Relaxed structures: Fm-3m VN(100) on R-3m CuGaO2(01-12)

2 cells of VN(100) on 1 of CuGaO2(01-12), with [011] along [2-1-10]; the film is strained by +3.1% and +2.1% in the plane and −1.2% along its normal. The learned potential PET-MAD placed the film on the substrate, for up to three pairs of terminations. DFT then relaxed up to 6 Å on each side of the interface, with the rest of the substrate held and the rest of the film rigid, and the same atoms of each slab alone.

The interface (9 Cu, 9 Ga, 12 N, 18 O and 12 V atoms), relaxed in r2SCAN+rVV10:
60
Lattice="2.96 0 0 0 5.9763 0 0 0 46.08" pbc="T T F"
O 2.959 1.851 6.789
Cu 0.001 0.082 7.358
Ga 1.479 2.864 7.375
O 0.001 4.229 7.743
O 1.481 2.615 9.293
Ga 0 3.848 9.727
Cu 1.483 0.838 9.793
O 1.481 5.037 10.266
O 0 3.352 11.665
Cu 0 1.578 12.195
Ga 1.48 4.566 12.195
O 0 5.78 12.724
O 1.48 4.085 14.122
Cu 1.48 2.311 14.651
Ga 0 5.299 14.651
O 1.48 0.537 15.181
O 0 4.818 16.578
Ga 1.48 0.056 17.108
Cu 0 3.044 17.108
O 0 1.27 17.637
O 1.48 5.551 19.035
Ga 0 0.789 19.564
Cu 1.48 3.777 19.564
O 1.48 2.003 20.093
O 0 0.308 21.491
Ga 1.48 1.522 22.02
Cu 0 4.51 22.02
O 0 2.736 22.538
O 1.48 1.044 23.943
Cu 1.48 5.234 24.447
Ga 0 2.279 24.467
O 1.48 3.456 24.98
O 2.96 1.789 26.426
Cu 2.959 5.941 26.614
Ga 1.479 3.005 26.972
O 2.959 4.224 27.266
N 1.479 2.675 29.047
N 1.48 5.821 29.078
V 2.959 4.529 29.247
V 0.001 1.219 29.339
V 1.478 5.554 31.105
N 2.958 1.227 31.18
N 2.958 4.185 31.199
V 1.477 2.721 31.262
V 0.003 1.382 33.155
N 1.481 2.839 33.23
N 1.482 5.832 33.166
V 0.004 4.468 33.275
N 2.954 1.187 35.196
V 1.474 2.682 35.196
N 2.954 4.176 35.196
V 1.474 5.67 35.196
N 1.484 2.686 37.213
N 1.484 5.674 37.213
V 0.004 1.191 37.291
V 0.004 4.179 37.291
V 1.479 2.685 39.087
V 1.479 5.673 39.087
N 0.003 1.193 39.308
N 0.003 4.181 39.308

The strained slab of Fm-3m VN(100) alone (12 N and 12 V atoms), relaxed in r2SCAN+rVV10:
24
Lattice="2.96 0 0 0 5.9763 0 0 0 24" pbc="T T F"
N 1.494 5.564 6.786
N 1.484 2.566 7.033
V 0.018 0.964 7.124
V 0.011 4.191 7.135
V 1.478 5.484 8.893
N 2.959 1.024 8.992
N 0 4.036 9.034
V 1.474 2.507 9.073
V 0.027 1.129 11.044
N 1.504 5.608 10.979
N 1.5 2.609 11.069
V 0.025 4.277 11.113
N 2.955 0.998 13.036
V 1.475 2.492 13.036
N 2.955 3.986 13.036
V 1.475 5.48 13.036
V 0.004 1.001 15.131
N 1.484 2.496 15.054
V 0.004 3.989 15.131
N 1.484 5.484 15.054
V 1.48 2.495 16.927
V 1.48 5.483 16.927
N 0.004 1.003 17.148
N 0.004 3.991 17.148
